Relaxed point defects in AlCuO2 (R-3m)

Each is one defect in a periodic cell, named by the atoms that it adds and removes. Nearby atoms may have rearranged, and its site needn't be the most stable one. Unless it was free, the lattice is the bulk crystal's, which may come from another functional.

O in place of one Cu atom (Al20Cu19O41, charge -2, atomic moments summing to 1 μB), loosely relaxed in r2SCAN:
80
Lattice="0 9.8552 0 7.1124 4.1063 -5.6475 -7.1124 4.1063 -5.6475" pbc="T T T"
Al -0.007 8.19 -11.246
Al -0.033 13.149 -11.214
O -0.034 9.879 -10.326
O -0.151 14.706 -10.278
Cu -1.48 7.403 -8.454
Cu 1.422 7.401 -8.468
Cu -2.834 9.852 -8.457
Cu -0.014 9.886 -8.47
Cu 2.827 9.898 -8.467
Cu -1.445 12.327 -8.455
Cu -2.86 14.798 -8.462
Cu -0.04 14.788 -8.472
Cu 2.831 14.795 -8.493
Cu 1.409 12.308 -8.45
Al -5.737 11.524 -6.653
O -0.039 4.939 -6.619
O 2.841 4.926 -6.628
O 5.665 4.939 -6.587
O -5.704 4.953 -6.607
O -2.864 4.953 -6.588
O -4.288 7.405 -6.595
O -1.468 7.387 -6.615
O 1.427 7.383 -6.615
O 4.261 7.384 -6.613
O -5.741 9.714 -6.582
O -2.852 9.863 -6.596
O -0.015 9.903 -6.621
O 2.809 9.884 -6.617
O 5.662 9.852 -6.612
O -1.437 12.334 -6.589
O 1.399 12.333 -6.597
O 4.234 12.325 -6.594
O -4.169 12.432 -6.587
Al 4.25 9.053 -5.683
Al 1.399 13.972 -5.686
Al -4.295 4.128 -5.569
Al -1.44 4.128 -5.645
Al 4.246 4.111 -5.649
Al -5.714 6.577 -5.643
Al -2.86 6.59 -5.641
Al -0.012 6.616 -5.606
Al 2.821 6.581 -5.638
Al 5.665 6.566 -5.641
Al -1.414 9.034 -5.616
Al 1.377 9.026 -5.609
Al -4.285 9.056 -5.582
Al -2.872 11.504 -5.582
Al -0.02 11.507 -5.637
Al 2.827 11.505 -5.642
Al 5.701 11.515 -5.604
O -0.031 8.236 -4.758
O 1.4 5.693 -4.748
O -4.27 5.793 -4.676
O -1.437 5.759 -4.676
O 4.23 5.758 -4.678
O -2.853 8.207 -4.667
O 5.647 8.192 -4.675
O 2.878 8.262 -4.749
O -4.195 10.637 -4.668
O -1.414 10.696 -4.664
O 1.407 10.699 -4.675
O 4.228 10.691 -4.686
O -0.016 13.15 -4.688
O -2.829 13.174 -4.652
O 2.815 13.15 -4.685
O -5.697 3.449 -4.627
O -5.712 8.187 -4.646
O 5.624 13.173 -4.643
Cu 1.343 5.438 -2.872
Cu 3.077 8.425 -2.874
Cu -2.839 3.292 -2.81
Cu -0.022 3.283 -2.815
Cu 2.817 3.285 -2.815
Cu -1.468 5.723 -2.82
Cu -2.889 8.213 -2.805
Cu -1.441 10.717 -2.801
Cu 1.421 10.733 -2.814
O 1.583 7.295 -2.733
O -0.032 3.284 -0.942
O -0.126 8.284 -0.913

O in place of one Al atom (Al19Cu20O41, charge +1), loosely relaxed in r2SCAN:
80
Lattice="0 9.8552 0 7.1124 4.1063 -5.6475 -7.1124 4.1063 -5.6475" pbc="T T T"
O 0.003 8.215 -11.291
O 0.003 9.965 -10.274
O 0.002 14.787 -10.324
Cu 1.524 7.341 -8.45
Cu -2.85 9.858 -8.472
Cu 0.01 9.931 -8.472
Cu 2.851 9.858 -8.472
Cu -1.42 12.316 -8.478
Cu 1.421 12.314 -8.48
Cu -2.843 14.775 -8.47
Cu 0.003 14.774 -8.47
Cu 2.846 14.782 -8.468
Cu -1.532 7.322 -8.445
O -5.549 5.001 -6.706
O 5.555 4.999 -6.698
O -2.825 4.927 -6.609
O 0 4.93 -6.611
O 2.827 4.928 -6.606
O -4.254 7.402 -6.612
O -1.42 7.389 -6.599
O 1.419 7.391 -6.602
O 4.255 7.401 -6.613
O -5.686 9.852 -6.607
O -2.842 9.853 -6.615
O 0.001 9.85 -6.615
O 2.842 9.854 -6.614
O 5.687 9.851 -6.604
O -4.266 12.32 -6.614
O -1.419 12.317 -6.618
O 1.42 12.319 -6.619
O 4.268 12.321 -6.613
Al -5.693 6.552 -5.659
Al 5.696 6.553 -5.658
Al -2.846 11.499 -5.656
Al 0.001 11.498 -5.653
Al 2.849 11.501 -5.657
Al -4.281 4.108 -5.649
Al -1.417 4.107 -5.646
Al 1.419 4.108 -5.647
Al 4.284 4.107 -5.644
Al -2.847 6.567 -5.636
Al 0.001 6.57 -5.641
Al 2.848 6.569 -5.638
Al -7.111 9.034 -5.646
Al -4.265 9.035 -5.647
Al -1.422 9.035 -5.647
Al 1.423 9.033 -5.646
Al 4.267 9.033 -5.647
Al -5.694 11.516 -5.638
Al 5.697 11.517 -5.635
O -4.266 5.748 -4.68
O 4.268 5.749 -4.68
O -1.419 5.75 -4.673
O 1.421 5.752 -4.674
O -5.685 8.215 -4.689
O -2.841 8.214 -4.678
O 0 8.217 -4.678
O 2.843 8.215 -4.679
O 5.688 8.215 -4.687
O -4.253 10.668 -4.681
O -1.417 10.677 -4.691
O 1.421 10.679 -4.695
O 4.256 10.666 -4.682
O -2.825 13.14 -4.688
O 0.001 13.138 -4.684
O 2.827 13.141 -4.685
O -5.554 13.07 -4.596
O 5.553 13.067 -4.587
Cu -2.845 3.286 -2.827
Cu -0.001 3.295 -2.825
Cu 2.846 3.294 -2.824
Cu -1.42 5.753 -2.813
Cu 1.422 5.752 -2.815
Cu -0.008 8.138 -2.821
Cu -2.849 8.21 -2.821
Cu 2.852 8.21 -2.822
Cu -1.52 10.725 -2.843
Cu 1.534 10.745 -2.849
O 0.001 3.281 -0.97
O -0.001 8.101 -1.019

O in place of one Al atom (Al19Cu20O41, charge -1), relaxed in r2SCAN:
80
Lattice="0 9.8552 0 7.1124 4.1063 -5.6475 -7.1124 4.1063 -5.6475" pbc="T T T"
O 0.001 10.129 -10.293
O -0.003 14.761 -10.34
O -0.028 8.197 -8.581
Cu -1.608 7.286 -8.5
Cu 1.571 7.306 -8.498
Cu -2.905 9.882 -8.5
Cu 2.897 9.879 -8.497
Cu 0.018 10.025 -8.509
Cu -1.43 12.315 -8.511
Cu 1.426 12.298 -8.51
Cu -0.009 14.72 -8.5
Cu -2.874 14.771 -8.497
Cu 2.843 14.769 -8.497
O -5.516 5.023 -6.71
O 5.511 5.018 -6.707
O -4.241 12.304 -6.66
O 1.407 12.313 -6.65
O 4.228 12.301 -6.662
O -2.811 4.919 -6.635
O -0.005 4.927 -6.644
O 2.798 4.921 -6.635
O -4.245 7.415 -6.64
O -1.462 7.358 -6.627
O 1.453 7.364 -6.627
O 4.236 7.409 -6.636
O -5.674 9.831 -6.631
O 2.821 9.849 -6.643
O 5.663 9.83 -6.63
O -2.832 9.854 -6.65
O 0.002 9.894 -6.636
O -1.416 12.313 -6.65
Al -5.718 6.512 -5.695
Al 5.715 6.509 -5.692
Al -2.864 6.557 -5.658
Al -0.007 6.567 -5.678
Al 2.856 6.554 -5.66
Al -4.27 9.034 -5.674
Al -1.428 9.035 -5.687
Al 1.418 9.035 -5.682
Al 4.262 9.029 -5.674
Al -5.731 11.545 -5.692
Al -2.856 11.502 -5.664
Al -0.006 11.503 -5.662
Al 2.846 11.499 -5.666
Al 5.72 11.54 -5.694
Al -4.332 13.963 -5.689
Al -1.427 13.961 -5.674
Al 1.417 13.962 -5.674
Al 4.323 13.958 -5.692
O -1.414 5.749 -4.701
O -4.248 5.754 -4.693
O 1.403 5.751 -4.701
O 4.241 5.75 -4.694
O -5.664 8.233 -4.713
O -2.833 8.214 -4.71
O -0.008 8.219 -4.739
O 2.82 8.21 -4.708
O 5.659 8.231 -4.714
O -4.236 10.639 -4.71
O 4.224 10.635 -4.71
O -1.42 10.673 -4.716
O 1.408 10.674 -4.713
O -2.795 13.139 -4.712
O -0.003 13.142 -4.722
O 2.784 13.136 -4.712
O -5.441 12.995 -4.635
O 5.425 12.984 -4.637
Cu -0.004 3.308 -2.859
Cu 2.83 3.276 -2.851
Cu -2.833 8.211 -2.857
Cu -0.003 8.183 -2.857
Cu 2.843 8.217 -2.855
Cu 1.445 10.693 -2.85
Cu -2.839 3.273 -2.848
Cu -1.416 5.741 -2.837
Cu 1.403 5.747 -2.837
Cu -1.446 10.679 -2.848
O -0.006 8.016 -1.062
O -0.003 3.306 -1.015
Al -0.004 4.922 -0.023

O in place of one Al atom (Al19Cu20O41, charge -3), loosely relaxed in r2SCAN:
80
Lattice="0 9.8552 0 7.1124 4.1063 -5.6475 -7.1124 4.1063 -5.6475" pbc="T T T"
O -0.016 14.769 -10.335
O 0.068 10.215 -10.247
O -0.702 7.99 -9.947
Cu 1.509 7.365 -8.464
Cu -2.83 9.83 -8.486
Cu 2.833 9.839 -8.488
Cu 0.052 9.97 -8.461
Cu -1.419 12.313 -8.503
Cu 1.421 12.307 -8.511
Cu -2.852 14.748 -8.503
Cu -0.01 14.794 -8.482
Cu 2.825 14.787 -8.507
Cu -1.061 7.657 -8.25
O -5.509 5.033 -6.684
O 5.516 4.999 -6.675
O 4.188 12.265 -6.681
O -2.793 4.936 -6.631
O -0.003 4.933 -6.612
O 2.78 4.923 -6.634
O -4.222 7.426 -6.636
O 1.41 7.383 -6.585
O 4.238 7.393 -6.618
O 0.001 9.844 -6.589
O 2.812 9.827 -6.625
O 5.665 9.808 -6.631
O -5.674 9.853 -6.621
O -2.809 9.856 -6.62
O -4.232 12.312 -6.649
O -1.409 12.307 -6.634
O 1.393 12.299 -6.639
O -1.407 7.385 -6.507
Al 5.707 11.468 -5.752
Al 4.253 13.964 -5.751
Al -5.693 6.535 -5.681
Al -2.848 6.564 -5.658
Al 2.853 6.558 -5.659
Al -7.101 9.023 -5.654
Al 4.261 9.002 -5.666
Al -4.259 9.051 -5.68
Al -2.852 11.511 -5.658
Al -0.005 11.489 -5.661
Al 2.828 11.479 -5.664
Al 1.404 13.948 -5.67
Al -4.319 13.969 -5.67
Al -1.422 13.96 -5.672
Al 5.75 6.483 -5.643
Al 0.009 6.565 -5.605
Al -1.419 9.043 -5.61
Al 1.419 9.024 -5.643
Al -5.725 11.577 -5.648
O -1.407 5.733 -4.679
O 1.418 5.737 -4.685
O 4.235 5.729 -4.696
O -4.218 5.769 -4.693
O -2.838 8.221 -4.696
O 0.017 8.226 -4.658
O 2.831 8.198 -4.693
O 5.664 8.234 -4.712
O -5.64 8.27 -4.723
O 4.22 10.619 -4.727
O -4.227 10.65 -4.719
O -1.411 10.683 -4.69
O 1.412 10.67 -4.697
O 5.27 12.88 -4.696
O -2.771 13.142 -4.716
O -0.002 13.131 -4.714
O 2.77 13.126 -4.729
O -5.386 13.009 -4.605
Cu 2.82 3.287 -2.858
Cu -2.906 8.192 -2.861
Cu -2.847 3.274 -2.842
Cu -0.008 3.289 -2.849
Cu -1.426 5.704 -2.831
Cu 1.429 5.749 -2.822
Cu 0.015 8.217 -2.803
Cu 2.862 8.202 -2.839
Cu -1.433 10.692 -2.822
Cu 1.451 10.693 -2.828
O 0.007 3.31 -1.006
O -0.014 8.036 -1.016

O in place of one Al atom (Al19Cu20O41, charge -5), loosely relaxed in r2SCAN:
80
Lattice="0 9.8552 0 7.1124 4.1063 -5.6475 -7.1124 4.1063 -5.6475" pbc="T T T"
O 0.006 14.708 -10.376
O -0.425 10.069 -10.28
O 1.375 9.4 -8.866
Cu -1.397 7.396 -8.531
Cu 1.437 7.377 -8.532
Cu -2.891 9.872 -8.528
Cu 3.191 9.892 -8.458
Cu -1.449 12.285 -8.523
Cu 1.423 12.288 -8.514
Cu -2.801 14.759 -8.522
Cu 0.048 14.798 -8.525
Cu 2.761 14.792 -8.539
Cu -0.431 9.93 -8.439
O 5.419 5.035 -6.76
O -4.049 7.461 -6.753
O -2.771 4.873 -6.687
O 0.006 4.906 -6.656
O 2.749 4.922 -6.667
O -1.357 7.392 -6.655
O 4.141 7.455 -6.662
O -4.221 12.265 -6.687
O 4.228 12.319 -6.654
O 1.386 7.398 -6.62
O -5.687 9.765 -6.628
O -2.831 9.847 -6.641
O -0.043 9.867 -6.56
O 2.832 9.896 -6.565
O 5.644 9.876 -6.637
O -1.401 12.295 -6.642
O 1.401 12.289 -6.634
O -5.558 5.054 -6.488
Al -2.814 6.558 -5.783
Al 5.594 6.57 -5.819
Al 0.006 6.566 -5.685
Al 2.79 6.567 -5.708
Al -4.283 8.92 -5.714
Al -1.432 9.026 -5.667
Al 1.4 9.055 -5.683
Al 4.24 9.073 -5.673
Al -5.716 11.486 -5.698
Al -2.858 11.455 -5.688
Al -0.007 11.482 -5.65
Al 5.729 11.557 -5.691
Al -4.275 13.911 -5.686
Al -1.409 13.943 -5.701
Al 1.414 13.951 -5.704
Al 4.316 13.97 -5.682
Al 2.844 11.511 -5.646
Al -5.815 6.034 -4.921
O -1.361 5.733 -4.758
O 4.113 5.758 -4.751
O -4.253 10.561 -4.756
O -2.776 13.094 -4.753
O -3.975 5.715 -4.726
O 1.384 5.738 -4.721
O -5.691 8.027 -4.743
O -2.805 8.193 -4.73
O -0.006 8.21 -4.701
O 2.789 8.22 -4.716
O 5.596 8.286 -4.734
O -1.44 10.673 -4.709
O 4.242 10.685 -4.708
O -5.436 12.924 -4.685
O 5.509 13.042 -4.673
O 0.004 13.131 -4.737
O 2.789 13.146 -4.743
O 1.398 10.694 -4.633
Cu -2.899 3.298 -2.884
Cu -0.042 3.311 -2.88
Cu 2.868 3.307 -2.895
Cu -1.43 5.762 -2.867
Cu -2.846 8.17 -2.864
Cu 2.848 8.18 -2.874
Cu -1.517 10.676 -2.875
Cu 1.406 5.7 -2.847
Cu -0.002 8.167 -2.848
Cu 1.388 10.783 -2.688
O -0.219 3.369 -1.093
O 0.018 7.996 -1.064
Al -0.031 4.846 -0.058

O in place of one Al atom (Al19Cu20O41, charge -2, atomic moments summing to 1 μB), relaxed in r2SCAN:
80
Lattice="0 9.8552 0 7.1124 4.1063 -5.6475 -7.1124 4.1063 -5.6475" pbc="T T T"
O 0.01 10.132 -10.306
O -0.003 14.764 -10.343
O -0.076 8.158 -8.562
Cu -1.648 7.263 -8.491
Cu 1.574 7.334 -8.498
Cu -2.898 9.881 -8.5
Cu 2.89 9.877 -8.496
Cu 0.032 9.999 -8.511
Cu -1.425 12.315 -8.512
Cu 1.423 12.306 -8.512
Cu -0.003 14.728 -8.501
Cu -2.88 14.768 -8.498
Cu 2.852 14.778 -8.498
O -5.511 5.026 -6.715
O 5.51 5.018 -6.706
O -4.231 12.301 -6.665
O 4.224 12.299 -6.666
O -2.81 4.92 -6.633
O -0.005 4.927 -6.641
O 2.8 4.922 -6.632
O -4.247 7.417 -6.636
O -1.473 7.352 -6.61
O 1.456 7.368 -6.609
O 4.241 7.41 -6.632
O -5.671 9.84 -6.631
O 2.822 9.849 -6.641
O 5.663 9.836 -6.629
O -2.828 9.852 -6.647
O 0.005 9.893 -6.621
O -1.413 12.313 -6.649
O 1.407 12.312 -6.648
Al -5.72 6.513 -5.699
Al 5.723 6.507 -5.692
Al -2.865 6.556 -5.653
Al -0.005 6.57 -5.679
Al 2.857 6.557 -5.66
Al -4.269 9.037 -5.674
Al -1.425 9.033 -5.688
Al 1.418 9.031 -5.679
Al 4.265 9.028 -5.674
Al -2.852 11.502 -5.665
Al -0.003 11.499 -5.663
Al 2.847 11.5 -5.666
Al 5.718 11.543 -5.694
Al -5.728 11.556 -5.69
Al -4.332 13.961 -5.694
Al -1.426 13.961 -5.675
Al 1.418 13.961 -5.676
Al 4.324 13.957 -5.693
O -1.412 5.744 -4.699
O 1.404 5.746 -4.702
O -4.245 5.756 -4.695
O 4.243 5.75 -4.696
O -5.664 8.239 -4.72
O -2.835 8.217 -4.711
O -0.009 8.216 -4.734
O 2.828 8.213 -4.706
O 5.665 8.234 -4.719
O -4.233 10.642 -4.715
O 4.222 10.631 -4.714
O -1.417 10.673 -4.715
O 1.413 10.673 -4.714
O -2.789 13.137 -4.718
O -0.003 13.141 -4.725
O 2.779 13.136 -4.715
O -5.432 13.003 -4.649
O 5.409 12.977 -4.64
Cu -0.005 3.305 -2.864
Cu 2.821 3.274 -2.851
Cu -2.842 8.213 -2.858
Cu -0.013 8.188 -2.854
Cu 2.846 8.214 -2.857
Cu 1.438 10.684 -2.853
Cu -2.837 3.273 -2.85
Cu -1.414 5.743 -2.837
Cu 1.404 5.752 -2.838
Cu -1.44 10.677 -2.849
O -0.007 8.021 -1.059
O -0.002 3.317 -1.022
Al -0.001 4.928 -0.026

O in place of one Al atom (Al19Cu20O41, charge -4, atomic moments summing to 1 μB), loosely relaxed in r2SCAN:
80
Lattice="0 9.8552 0 7.1124 4.1063 -5.6475 -7.1124 4.1063 -5.6475" pbc="T T T"
O -0.005 14.733 -10.373
O -0.333 9.874 -10.329
O 1.402 10.369 -8.809
Cu 1.443 7.318 -8.504
Cu -1.437 7.364 -8.514
Cu -2.887 9.833 -8.523
Cu -0.343 9.766 -8.498
Cu 3.152 9.767 -8.469
Cu -1.441 12.303 -8.523
Cu 1.428 12.381 -8.517
Cu 0.04 14.709 -8.516
Cu 2.785 14.705 -8.53
Cu -2.816 14.758 -8.518
O 5.41 5 -6.771
O -2.77 4.88 -6.679
O 2.755 4.906 -6.653
O 4.175 7.413 -6.65
O -4.097 7.451 -6.708
O -5.687 9.829 -6.668
O -2.828 9.85 -6.655
O -4.247 12.297 -6.668
O -1.407 12.283 -6.656
O 4.218 12.282 -6.656
O -0.003 4.899 -6.644
O -5.531 5.097 -6.556
O -1.379 7.375 -6.642
O 1.39 7.381 -6.634
O -0.043 9.815 -6.598
O 2.841 9.831 -6.58
O 5.648 9.837 -6.637
O 1.398 12.297 -6.611
Al -2.834 6.547 -5.754
Al 5.632 6.504 -5.784
Al -0.003 6.549 -5.679
Al 2.807 6.54 -5.701
Al -4.289 8.978 -5.734
Al -1.434 9.011 -5.663
Al 1.402 9.026 -5.67
Al 4.25 9.024 -5.657
Al -5.736 11.541 -5.681
Al -2.861 11.472 -5.689
Al -0.006 11.465 -5.676
Al 2.836 11.481 -5.658
Al 5.717 11.545 -5.683
Al -4.305 13.938 -5.698
Al -1.418 13.934 -5.689
Al 1.411 13.93 -5.685
Al 4.308 13.94 -5.68
Al -5.798 6.291 -5.109
O -5.696 8.195 -4.792
O -4.256 10.611 -4.761
O -4.036 5.668 -4.717
O -1.384 5.728 -4.733
O 1.387 5.728 -4.721
O 4.149 5.735 -4.731
O -2.824 8.194 -4.722
O -0.008 8.19 -4.7
O 2.796 8.183 -4.707
O 5.634 8.221 -4.728
O 4.239 10.642 -4.711
O -1.434 10.659 -4.729
O 1.393 10.657 -4.666
O 5.481 13.013 -4.653
O -2.788 13.093 -4.747
O -0.013 13.115 -4.717
O 2.79 13.121 -4.724
O -5.486 13.018 -4.646
Cu -2.873 3.257 -2.875
Cu 2.844 3.27 -2.868
Cu -1.422 5.73 -2.855
Cu 1.407 5.733 -2.863
Cu -2.853 8.198 -2.861
Cu 2.823 8.189 -2.861
Cu -1.507 10.66 -2.887
Cu -0.02 3.256 -2.849
Cu -0.013 8.171 -2.841
Cu 1.398 10.758 -2.736
O -0.008 8.018 -1.054
O -0.133 3.306 -1.031
Al -0.015 4.879 -0.076

Cu in place of one O atom (Al20Cu21O39, charge +1), loosely relaxed in r2SCAN:
80
Lattice="0 9.8552 0 7.1124 4.1063 -5.6475 -7.1124 4.1063 -5.6475" pbc="T T T"
Al -0.001 8.218 -11.265
O 0.006 14.775 -10.355
O -0.002 9.863 -10.325
Cu 1.423 7.401 -8.483
Cu -0.02 9.831 -8.45
Cu -2.841 9.853 -8.482
Cu 2.846 9.856 -8.504
Cu -1.411 12.311 -8.494
Cu 1.405 12.298 -8.494
Cu 0.013 14.742 -8.514
Cu -2.84 14.79 -8.49
Cu 2.829 14.789 -8.502
Cu -1.436 7.438 -8.448
O 0.005 4.873 -6.661
O -5.706 4.926 -6.62
O -2.842 4.931 -6.634
O 2.841 4.92 -6.635
O 5.677 4.942 -6.611
O -4.263 7.387 -6.627
O -1.394 7.429 -6.562
O 1.401 7.398 -6.606
O 4.273 7.398 -6.642
O -5.691 9.848 -6.632
O -0.016 9.799 -6.551
O -2.855 9.856 -6.619
O 2.876 9.869 -6.648
O 5.705 9.874 -6.639
O -4.272 12.33 -6.638
O -1.422 12.3 -6.632
O 1.42 12.292 -6.632
O 4.262 12.329 -6.617
Al -0.025 6.473 -5.788
Al -5.692 6.566 -5.667
Al 2.877 6.558 -5.696
Al 5.695 6.576 -5.65
Al -4.286 9.037 -5.665
Al 4.304 9.046 -5.692
Al 1.486 9.084 -5.735
Al -5.704 11.512 -5.684
Al -2.868 11.506 -5.674
Al 2.86 11.507 -5.654
Al -1.434 13.935 -5.668
Al 1.429 13.924 -5.683
Al -4.278 13.968 -5.671
Al 4.268 4.11 -5.649
Al -2.856 6.564 -5.649
Al -1.477 9.063 -5.609
Al -0.002 11.496 -5.644
Al 5.696 11.509 -5.637
O -4.268 5.746 -4.706
O -1.415 5.726 -4.733
O 1.443 5.732 -4.721
O 4.261 5.759 -4.698
O -5.696 8.208 -4.706
O -2.88 8.209 -4.69
O 2.871 8.209 -4.722
O 5.694 8.219 -4.71
O -4.281 10.684 -4.714
O -1.447 10.715 -4.69
O 1.442 10.679 -4.712
O 4.274 10.673 -4.703
O -5.676 13.147 -4.687
O -2.852 13.147 -4.713
O 0.004 13.139 -4.702
O 2.839 13.142 -4.698
O 5.667 13.16 -4.661
Cu 0.799 7.631 -3.846
Cu -2.852 3.314 -2.854
Cu -1.353 5.831 -2.862
Cu 0 3.284 -2.837
Cu 2.855 3.259 -2.835
Cu 1.484 5.557 -2.83
Cu -2.987 8.191 -2.831
Cu 2.966 8.255 -2.842
Cu 1.379 10.614 -2.84
Cu -1.515 10.873 -2.827
Cu -0.634 8.695 -2.687
O -0.001 3.282 -0.977
O -0.028 8.242 -0.909
Al 0.003 4.931 -0.025

Cu in place of one O atom (Al20Cu21O39, charge +3), loosely relaxed in r2SCAN:
80
Lattice="0 9.8552 0 7.1124 4.1063 -5.6475 -7.1124 4.1063 -5.6475" pbc="T T T"
Al 0.011 8.226 -11.241
O 0.006 14.775 -10.352
O -0.003 9.866 -10.327
Cu -1.399 7.438 -8.462
Cu 1.402 7.399 -8.468
Cu -0.009 9.814 -8.457
Cu -2.872 9.868 -8.521
Cu 2.867 9.88 -8.523
Cu -1.413 12.31 -8.492
Cu 1.405 12.274 -8.484
Cu 0.006 14.729 -8.522
Cu -2.82 14.788 -8.486
Cu 2.806 14.801 -8.492
O -2.923 9.892 -6.672
O 2.916 9.89 -6.676
O 0.007 14.678 -6.673
O -5.702 4.924 -6.629
O -2.819 4.938 -6.627
O 2.814 4.927 -6.624
O 5.68 4.933 -6.639
O -4.251 7.393 -6.627
O -1.366 7.44 -6.559
O 1.359 7.417 -6.568
O 4.25 7.407 -6.636
O -5.696 9.84 -6.622
O 5.714 9.881 -6.649
O -4.272 12.344 -6.637
O -1.423 12.284 -6.628
O 1.423 12.263 -6.621
O 4.275 12.337 -6.636
O -0.013 9.762 -6.54
Al -0.021 6.406 -5.855
Al -1.576 9.118 -5.782
Al 1.553 9.113 -5.809
Al -5.693 6.57 -5.669
Al -2.851 6.569 -5.654
Al 2.864 6.561 -5.68
Al 5.694 6.577 -5.657
Al -4.309 9.038 -5.655
Al 4.316 9.05 -5.694
Al -5.692 11.504 -5.668
Al -2.883 11.523 -5.676
Al 2.875 11.512 -5.657
Al -1.433 13.918 -5.663
Al 1.429 13.9 -5.68
Al -4.274 13.973 -5.667
Al 4.266 13.968 -5.659
Al -0.005 11.484 -5.642
Al 5.699 11.503 -5.63
O -4.257 5.754 -4.712
O -1.38 5.766 -4.73
O 1.396 5.775 -4.702
O 4.257 5.76 -4.717
O -5.692 8.201 -4.693
O -2.83 8.232 -4.714
O 2.809 8.22 -4.715
O 5.683 8.22 -4.708
O 1.425 10.629 -4.71
O -4.272 10.683 -4.704
O -1.446 10.666 -4.717
O 4.27 10.672 -4.701
O -5.669 13.149 -4.675
O 0.004 13.126 -4.691
O 2.84 13.137 -4.694
O -2.844 13.15 -4.7
O 5.673 13.159 -4.672
Cu 0.809 7.51 -3.604
Cu -1.31 5.864 -2.869
Cu -2.945 8.221 -2.856
Cu -1.567 10.926 -2.864
Cu 2.873 3.247 -2.833
Cu -2.883 3.321 -2.845
Cu -0.006 3.272 -2.831
Cu 1.503 5.444 -2.808
Cu 2.969 8.29 -2.842
Cu 1.379 10.578 -2.846
Cu -0.636 8.851 -2.554
O -0.005 3.281 -0.979
O -0.002 8.227 -0.906
Al 0.002 4.929 -0.018

Cu in place of one O atom (Al20Cu21O39, charge -1), loosely relaxed in r2SCAN:
80
Lattice="0 9.8552 0 7.1124 4.1063 -5.6475 -7.1124 4.1063 -5.6475" pbc="T T T"
Al 0.035 8.204 -11.208
O 0.017 9.863 -10.348
O 0.03 14.696 -10.269
Cu -1.483 7.409 -8.464
Cu 1.548 7.383 -8.49
Cu -2.849 9.865 -8.499
Cu 0.001 9.891 -8.503
Cu 2.882 9.872 -8.516
Cu -1.418 12.32 -8.508
Cu 1.444 12.302 -8.509
Cu -2.861 14.756 -8.476
Cu 2.883 14.753 -8.494
Cu 0.028 14.704 -8.449
O -4.274 7.371 -6.661
O 1.48 7.36 -6.675
O 0.008 9.859 -6.662
O 2.885 9.857 -6.653
O -1.408 12.338 -6.654
O -5.699 4.894 -6.615
O -2.837 4.92 -6.63
O 0.019 4.914 -6.619
O 2.865 4.909 -6.63
O 5.698 4.914 -6.599
O -1.419 7.387 -6.636
O 4.295 7.381 -6.647
O -5.687 9.86 -6.62
O -2.838 9.852 -6.648
O 5.716 9.873 -6.592
O -4.268 12.307 -6.632
O 1.435 12.319 -6.639
O 4.275 12.31 -6.59
Al 1.451 9.027 -5.769
Al -5.676 6.55 -5.699
Al -2.837 6.564 -5.675
Al 0.022 6.565 -5.737
Al 2.872 6.561 -5.674
Al 5.704 6.559 -5.675
Al -4.263 9.021 -5.704
Al -1.402 9.026 -5.653
Al 4.299 9.025 -5.687
Al -2.833 11.499 -5.705
Al 0.013 11.498 -5.687
Al 2.853 11.49 -5.656
Al -4.254 13.956 -5.682
Al -1.41 13.964 -5.654
Al 1.438 13.951 -5.662
Al -5.661 11.48 -5.601
Al 4.269 13.956 -5.649
Al 5.712 11.466 -5.534
O -2.885 8.2 -4.759
O -1.42 10.719 -4.762
O -4.253 5.748 -4.727
O -1.417 5.746 -4.726
O 1.462 5.731 -4.722
O 4.278 5.752 -4.709
O -5.678 8.187 -4.731
O 2.893 8.202 -4.739
O 5.706 8.189 -4.719
O -4.24 10.66 -4.711
O 1.433 10.676 -4.747
O 4.263 10.653 -4.68
O -2.825 13.137 -4.726
O 0.014 13.137 -4.715
O 2.841 13.133 -4.704
O -5.603 13.159 -4.651
O 5.651 13.164 -4.641
Cu 0.227 8.119 -3.992
Cu -2.814 3.259 -2.862
Cu -0.007 3.267 -2.853
Cu 2.827 3.281 -2.856
Cu 1.384 5.835 -2.852
Cu -3.016 8.171 -2.871
Cu 2.748 8.209 -2.867
Cu 1.235 10.416 -2.865
Cu -1.435 10.808 -2.873
Cu -1.305 6.036 -2.845
Cu -0.855 8.643 -2.262
O 0.009 3.272 -0.993
O 0.031 8.182 -0.678
Al 0.015 4.911 -0.025
